Relaxed crystal structures

GaP (P63mc), relaxed in r2SCAN:
{"group": "P6_3mc", "cell": {"a": 3.844, "c": 6.334}, "sites": [["Ga", "2b", "1/3", "2/3", 0], ["P", "2b", "1/3", "2/3", 0.3739]]}

AsP (P3m1), relaxed in r2SCAN:
{"group": "P3m1", "cell": {"a": 3.441, "c": 4.933}, "sites": [["As", "1b", "1/3", "2/3", 0.274], ["P", "1c", "2/3", "1/3", 0.0108]]}

GaP (P63mc), relaxed in r2SCAN:
{"group": "P6_3mc", "cell": {"a": 3.849, "c": 12.625}, "sites": [["Ga", "2a", 0, 0, 0], ["Ga", "2b", "1/3", "2/3", 0.2495], ["P", "2a", 0, 0, 0.1867], ["P", "2b", "1/3", "2/3", 0.4374]]}

GaP (P63mc), relaxed in r2SCAN:
{"group": "P6_3mc", "cell": {"a": 3.851, "c": 18.917}, "sites": [["Ga", "2a", 0, 0, 0], ["Ga", "2b", "1/3", "2/3", 0.1671], ["Ga", "2b", "1/3", "2/3", 0.8334], ["P", "2a", 0, 0, 0.1254], ["P", "2b", "1/3", "2/3", 0.2918], ["P", "2b", "1/3", "2/3", 0.9581]]}

GaP (P63mc), relaxed in r2SCAN:
{"group": "P6_3mc", "cell": {"a": 3.853, "c": 25.207}, "sites": [["Ga", "2a", 0, 0, 0], ["Ga", "2b", "1/3", "2/3", 0.1248], ["Ga", "2b", "1/3", "2/3", 0.3752], ["Ga", "2b", "1/3", "2/3", 0.7498], ["P", "2a", 0, 0, 0.0936], ["P", "2b", "1/3", "2/3", 0.2184], ["P", "2b", "1/3", "2/3", 0.4688], ["P", "2b", "1/3", "2/3", 0.8439]]}

GaP (R3m), relaxed in r2SCAN:
{"group": "R3m", "cell": {"a": 3.846, "c": 28.453}, "sites": [["Ga", "3a", 0, 0, 0], ["Ga", "3a", 0, 0, 0.2222], ["Ga", "3a", 0, 0, 0.7775], ["P", "3a", 0, 0, 0.0829], ["P", "3a", 0, 0, 0.3055], ["P", "3a", 0, 0, 0.8608]]}

Ga3AsP2 (P63mc), relaxed in r2SCAN:
{"group": "P6_3mc", "cell": {"a": 3.901, "c": 19.174}, "sites": [["Ga", "2a", 0, 0, 0], ["Ga", "2b", "1/3", "2/3", 0.164], ["Ga", "2b", "1/3", "2/3", 0.8367], ["P", "2a", 0, 0, 0.124], ["As", "2b", "1/3", "2/3", 0.2916], ["P", "2b", "1/3", "2/3", 0.9596]]}

GaP (P63mc), relaxed in r2SCAN:
{"group": "P6_3mc", "cell": {"a": 3.853, "c": 31.5}, "sites": [["Ga", "2a", 0, 0, 0], ["Ga", "2a", 0, 0, 0.2996], ["Ga", "2b", "1/3", "2/3", 0.0998], ["Ga", "2b", "1/3", "2/3", 0.3996], ["Ga", "2b", "1/3", "2/3", 0.6997], ["P", "2a", 0, 0, 0.0749], ["P", "2a", 0, 0, 0.3745], ["P", "2b", "1/3", "2/3", 0.1747], ["P", "2b", "1/3", "2/3", 0.4749], ["P", "2b", "1/3", "2/3", 0.7746]]}
